Relaxed crystal structures

K2AuAsS4 (P21/m), relaxed in r2SCAN+rVV10:
{"group": "P2_1/m", "cell": {"a": 6.479, "b": 6.841, "c": 9.461, "beta": 91.74}, "sites": [["K", "2e", 0.1972, 0.25, 0.5351], ["K", "2e", 0.5479, 0.25, 0.1624], ["Au", "2a", 0, 0, 0], ["As", "2e", 0.7189, 0.25, 0.7193], ["S", "2e", 0.4376, 0.25, 0.8317], ["S", "2e", 0.6897, 0.25, 0.4934], ["S", "4f", 0.0977, 0.016, 0.2351]]}

La2ZrS5 (Pbam), relaxed in r2SCAN+rVV10:
{"group": "Pbam", "cell": {"a": 7.98, "b": 11.435, "c": 3.967}, "sites": [["La", "4h", 0.0583, 0.327, 0.5], ["Zr", "2a", 0, 0, 0], ["S", "2c", 0, 0.5, 0], ["S", "4h", 0.1766, 0.0777, 0.5], ["S", "4g", 0.346, 0.302, 0]]}

La2ZrSeS4 (Pbam), relaxed in r2SCAN+rVV10:
{"group": "Pbam", "cell": {"a": 8.023, "b": 11.689, "c": 3.989}, "sites": [["La", "4h", 0.0477, 0.3187, 0.5], ["Zr", "2a", 0, 0, 0], ["Se", "2c", 0, 0.5, 0], ["S", "4h", 0.1697, 0.0813, 0.5], ["S", "4g", 0.3407, 0.306, 0]]}

La2HfSeS4 (Pmc21), relaxed in r2SCAN+rVV10:
{"group": "Pmc2_1", "cell": {"a": 3.991, "b": 8.059, "c": 11.401}, "sites": [["La", "2b", 0.5, 0.82, 0.331], ["La", "2b", 0.5, 0.6821, 0.6723], ["Hf", "2a", 0, 0.7372, -0.0039], ["Se", "2b", 0.5, 0.9375, 0.072], ["S", "2a", 0, 0.7404, 0.4991], ["S", "2b", 0.5, 0.5717, 0.9237], ["S", "2a", 0, 0.1057, 0.3022], ["S", "2a", 0, 0.3965, 0.6984]]}

Ca3ThS4 (P63/mmc), relaxed in r2SCAN+rVV10:
{"group": "P6_3/mmc", "cell": {"a": 3.968, "c": 26.914}, "sites": [["Ca", "2a", 0, 0, 0], ["Ca", "4f", "2/3", "1/3", 0.122], ["Th", "2c", "1/3", "2/3", 0.25], ["S", "4f", "1/3", "2/3", 0.0613], ["S", "4e", 0, 0, 0.1829]]}

SrCa2ThS4 (P63/mmc), relaxed in r2SCAN+rVV10:
{"group": "P6_3/mmc", "cell": {"a": 4.023, "c": 27.3}, "sites": [["Sr", "2a", 0, 0, 0], ["Ca", "4f", "2/3", "1/3", 0.1254], ["Th", "2c", "1/3", "2/3", 0.25], ["S", "4f", "1/3", "2/3", 0.0665], ["S", "4e", 0, 0, 0.1849]]}

Ac2ZrSeS4 (Pmc21), relaxed in r2SCAN+rVV10:
{"group": "Pmc2_1", "cell": {"a": 4.108, "b": 8.23, "c": 11.668}, "sites": [["Ac", "2b", 0.5, 0.8267, 0.331], ["Ac", "2b", 0.5, 0.6753, 0.6717], ["Zr", "2a", 0, 0.7365, 0.9966], ["Se", "2b", 0.5, 0.937, 0.0687], ["S", "2a", 0, 0.7392, 0.4988], ["S", "2b", 0.5, 0.5739, 0.9288], ["S", "2a", 0, 0.1121, 0.3031], ["S", "2a", 0, 0.3905, 0.6983]]}

Ac2HfSeS4 (Pmc21), relaxed in r2SCAN+rVV10:
{"group": "Pmc2_1", "cell": {"a": 4.083, "b": 8.266, "c": 11.619}, "sites": [["Ac", "2b", 0.5, 0.8294, 0.331], ["Ac", "2b", 0.5, 0.6719, 0.6717], ["Hf", "2a", 0, 0.7394, 0.9972], ["Se", "2b", 0.5, 0.9373, 0.0683], ["S", "2a", 0, 0.7399, 0.4986], ["S", "2b", 0.5, 0.5754, 0.9317], ["S", "2a", 0, 0.115, 0.304], ["S", "2a", 0, 0.3881, 0.6972]]}

La2TiSeS4 (Pmc21), relaxed in r2SCAN+rVV10:
{"group": "Pmc2_1", "cell": {"a": 3.914, "b": 8.095, "c": 11.176}, "sites": [["La", "2b", 0.5, 0.838, 0.329], ["La", "2b", 0.5, 0.6656, 0.6718], ["Ti", "2a", 0, 0.7417, 0.9972], ["Se", "2b", 0.5, 0.9417, 0.0665], ["S", "2a", 0, 0.7389, 0.4965], ["S", "2b", 0.5, 0.5834, 0.9377], ["S", "2a", 0, 0.1208, 0.303], ["S", "2a", 0, 0.3832, 0.6976]]}

Ac2TiSeS4 (Pmc21), relaxed in r2SCAN+rVV10:
{"group": "Pmc2_1", "cell": {"a": 4.013, "b": 8.299, "c": 11.441}, "sites": [["Ac", "2b", 0.5, 0.8432, 0.329], ["Ac", "2b", 0.5, 0.6592, 0.6723], ["Ti", "2a", 0, 0.7425, 0.9982], ["Se", "2b", 0.5, 0.9405, 0.0645], ["S", "2a", 0, 0.736, 0.4962], ["S", "2b", 0.5, 0.5893, 0.9437], ["S", "2a", 0, 0.1278, 0.3066], ["S", "2a", 0, 0.3764, 0.6955]]}

Lu2ZrSeS4 (Cm), relaxed in r2SCAN:
{"group": "Cm", "cell": {"a": 13.193, "b": 3.798, "c": 9.623, "beta": 124.27}, "sites": [["Zr", "2a", 0, 0, 0], ["Lu", "2a", 0.5893, 0, 0.3974], ["Lu", "2a", 0.4109, 0, 0.5986], ["Se", "2a", 0.6091, 0, 0.9275], ["S", "2a", 0.4098, 0, 0.0765], ["S", "2a", -0.0026, 0, 0.494], ["S", "2a", 0.1852, 0, 0.3125], ["S", "2a", 0.8165, 0, 0.6883]]}

Ac2TiSeS4 (P21), relaxed in r2SCAN+rVV10:
{"group": "P2_1", "cell": {"a": 4.055, "b": 11.424, "c": 8.271, "beta": 90.32}, "sites": [["Ac", "2a", 0.0023, 0, 0.1601], ["Ac", "2a", 0.002, 0.657, 0.3386], ["Ti", "2a", 0.4144, 0.8247, 0.7582], ["Se", "2a", 0.0039, 0.3924, 0.4379], ["S", "2a", 0.013, 0.2653, 0.0775], ["S", "2a", 0.4942, 0.6361, 0.6271], ["S", "2a", 0.4954, 0.0196, 0.8761], ["S", "2a", 0.4966, 0.3257, 0.759]]}
